Relaxed structures: F-43m LiZnP(110) on Fd-3m MgAl2O4(110)

2 cells of LiZnP(110) on 1 of MgAl2O4(110), with [001] along [1-10]; the film is strained by +0.2% and +0.2% in the plane and +0.0% along its normal. The learned potential PET-MAD placed the film on the substrate, for up to three pairs of terminations. DFT then relaxed up to 6 Å on each side of the interface, with the rest of the substrate held and the rest of the film rigid, and the same atoms of each slab alone.

The interface (28 Al, 22 Li, 14 Mg, 56 O, 22 P and 22 Zn atoms), relaxed in r2SCAN+rVV10:
164
Lattice="5.7005 0 0 0 8.0617 0 0 0 56" pbc="T T F"
O 3.697 4.549 7.131
O 2.929 1.198 7.336
Al 3.006 3.001 7.464
Mg 2.95 5.984 8.33
O 1.476 2.97 8.394
Mg 5.477 4.125 8.383
O 1.402 7.169 8.539
Al 1.571 0.89 8.61
O 4.378 7.204 8.647
Al 4.166 0.88 8.752
O 4.21 2.736 8.795
O 0.067 0.906 9.671
Al 0.059 6.991 9.823
O 2.78 1.151 9.953
Al 2.868 3.035 10.098
O 2.862 4.902 10.078
O 0.004 5.119 10.051
Mg 0.008 1.99 11.335
O 1.563 3.14 11.392
O 4.139 3.13 11.444
Al 1.419 5.048 11.358
Al 4.286 5.063 11.372
O 1.259 6.923 11.363
O 4.456 6.942 11.383
Mg 2.849 7.974 11.438
O 2.85 4.93 12.646
O 0 5.147 12.646
Al 2.85 3.023 12.799
Al 0 7.054 12.799
O 0 0.899 12.953
O 2.85 1.116 12.953
Al 1.425 1.008 14.225
Al 4.275 1.008 14.225
O 1.578 2.915 14.225
O 4.122 2.915 14.225
Mg 0 4.031 14.225
Mg 2.85 6.046 14.225
O 1.272 7.162 14.225
O 4.429 7.162 14.225
O 0 0.899 15.496
O 2.85 1.116 15.496
Al 2.85 3.023 15.65
Al 0 7.054 15.65
O 2.85 4.93 15.803
O 0 5.147 15.803
Mg 2.85 0 17.075
Mg 0 2.015 17.075
O 1.578 3.131 17.075
O 4.122 3.131 17.075
Al 1.425 5.039 17.075
Al 4.275 5.039 17.075
O 1.272 6.946 17.075
O 4.429 6.946 17.075
O 2.85 4.93 18.347
O 0 5.147 18.347
Al 2.85 3.023 18.5
Al 0 7.054 18.5
O 0 0.899 18.653
O 2.85 1.116 18.653
Al 1.425 1.008 19.925
Al 4.275 1.008 19.925
O 1.578 2.915 19.925
O 4.122 2.915 19.925
Mg 0 4.031 19.925
Mg 2.85 6.046 19.925
O 1.272 7.162 19.925
O 4.429 7.162 19.925
O 0 0.899 21.197
O 2.85 1.116 21.197
Al 2.85 3.023 21.35
Al 0 7.054 21.35
O 2.85 4.93 21.503
O 0 5.147 21.503
O 4.131 3.148 22.742
Mg 2.853 7.978 22.717
Mg 5.7 2.018 22.778
O 1.567 3.147 22.753
Al 1.421 5.055 22.783
Al 4.282 5.054 22.786
O 1.25 6.935 22.778
O 4.455 6.932 22.77
Al 2.851 3.058 24.106
O 2.846 4.93 24.072
O 0.008 5.108 24.12
O 2.855 1.162 24.193
Al 0.003 6.995 24.315
O 0.013 0.967 24.449
Al 4.176 0.923 25.419
Al 1.552 0.929 25.459
O 4.161 2.892 25.491
O 1.352 7.237 25.532
O 4.317 7.223 25.481
O 1.59 2.832 25.571
Mg 0.053 3.973 25.739
Mg 2.826 6.04 25.753
O 2.897 1.16 26.841
Al 2.952 3.002 26.827
O 2.641 4.686 27.242
Li 3.694 0.464 28.353
P 5.394 2.974 28.478
Li 3.933 5.092 28.542
P 5.508 6.936 28.617
Zn 1.137 4.98 28.727
Zn 0.801 0.927 28.962
P 2.61 0.952 30.578
Li 1.156 3.004 30.61
Zn 4.025 2.958 30.581
Zn 4.112 6.955 30.615
P 2.638 4.955 30.661
Li 1.214 6.942 30.658
Zn 1.183 0.938 32.631
Li 4.016 0.935 32.619
P 5.463 2.943 32.622
Zn 1.188 4.96 32.648
Li 4.047 4.963 32.652
P 5.467 6.987 32.66
P 2.615 0.934 34.649
Li 1.19 2.949 34.649
Zn 4.04 2.949 34.649
P 2.615 4.965 34.649
Li 1.19 6.98 34.649
Zn 4.04 6.98 34.649
Zn 1.19 0.934 36.661
Li 4.04 0.934 36.661
P 5.466 2.949 36.661
Zn 1.19 4.965 36.661
Li 4.04 4.965 36.661
P 5.466 6.98 36.661
P 2.615 0.934 38.673
Li 1.19 2.949 38.673
Zn 4.04 2.949 38.673
P 2.615 4.965 38.673
Li 1.19 6.98 38.673
Zn 4.04 6.98 38.673
Zn 1.19 0.934 40.686
Li 4.04 0.934 40.686
P 5.466 2.949 40.686
Zn 1.19 4.965 40.686
Li 4.04 4.965 40.686
P 5.466 6.98 40.686
P 2.615 0.934 42.698
Li 1.19 2.949 42.698
Zn 4.04 2.949 42.698
P 2.615 4.965 42.698
Li 1.19 6.98 42.698
Zn 4.04 6.98 42.698
Zn 1.176 0.935 44.691
Li 4.034 0.936 44.701
P 5.459 2.951 44.685
Zn 1.176 4.966 44.691
Li 4.034 4.967 44.701
P 5.459 6.982 44.685
Li 1.233 2.954 46.642
Li 1.233 6.984 46.642
P 2.65 0.937 46.741
Zn 4.083 2.952 46.739
P 2.65 4.968 46.741
Zn 4.083 6.982 46.739
Zn 0.845 0.94 48.295
Zn 0.845 4.971 48.295
P 5.451 2.954 48.732
P 5.451 6.985 48.732
Li 3.974 0.94 48.922
Li 3.974 4.971 48.922

The strained slab of F-43m LiZnP(110) alone (22 Li, 22 P and 22 Zn atoms), relaxed in r2SCAN+rVV10:
66
Lattice="5.7005 0 0 0 8.0617 0 0 0 33.6" pbc="T T F"
Li 3.967 0.948 6.51
Li 3.967 4.979 6.51
P 5.469 2.963 6.714
P 5.469 6.994 6.714
Zn 0.853 0.948 7.181
Zn 0.853 4.979 7.181
P 2.661 0.947 8.729
Zn 4.093 2.963 8.71
P 2.661 4.978 8.729
Zn 4.093 6.994 8.71
Li 1.237 2.963 8.812
Li 1.237 6.994 8.812
Zn 1.192 0.947 10.781
Li 4.044 0.947 10.763
P 5.477 2.962 10.781
Zn 1.192 4.977 10.781
Li 4.044 4.978 10.763
P 5.477 6.993 10.781
P 2.631 0.946 12.776
Li 1.206 2.961 12.776
Zn 4.056 2.961 12.776
P 2.631 4.976 12.776
Li 1.206 6.992 12.776
Zn 4.056 6.992 12.776
Zn 1.206 0.946 14.789
Li 4.056 0.946 14.789
P 5.481 2.961 14.789
Zn 1.206 4.976 14.789
Li 4.056 4.976 14.789
P 5.481 6.992 14.789
P 2.631 0.946 16.801
Li 1.206 2.961 16.801
Zn 4.056 2.961 16.801
P 2.631 4.976 16.801
Li 1.206 6.992 16.801
Zn 4.056 6.992 16.801
Zn 1.206 0.946 18.813
Li 4.056 0.946 18.813
P 5.481 2.961 18.813
Zn 1.206 4.976 18.813
Li 4.056 4.976 18.813
P 5.481 6.992 18.813
P 2.631 0.946 20.826
Li 1.206 2.961 20.826
Zn 4.056 2.961 20.826
P 2.631 4.976 20.826
Li 1.206 6.992 20.826
Zn 4.056 6.992 20.826
Zn 1.191 0.946 22.819
Li 4.049 0.948 22.829
P 5.475 2.962 22.813
Zn 1.191 4.977 22.819
Li 4.049 4.979 22.829
P 5.475 6.993 22.813
Li 1.248 2.965 24.77
Li 1.248 6.996 24.77
P 2.666 0.949 24.869
Zn 4.099 2.963 24.867
P 2.666 4.98 24.869
Zn 4.099 6.994 24.867
Zn 0.86 0.951 26.423
Zn 0.86 4.982 26.423
P 5.466 2.966 26.86
P 5.466 6.996 26.86
Li 3.99 0.952 27.05
Li 3.99 4.982 27.05
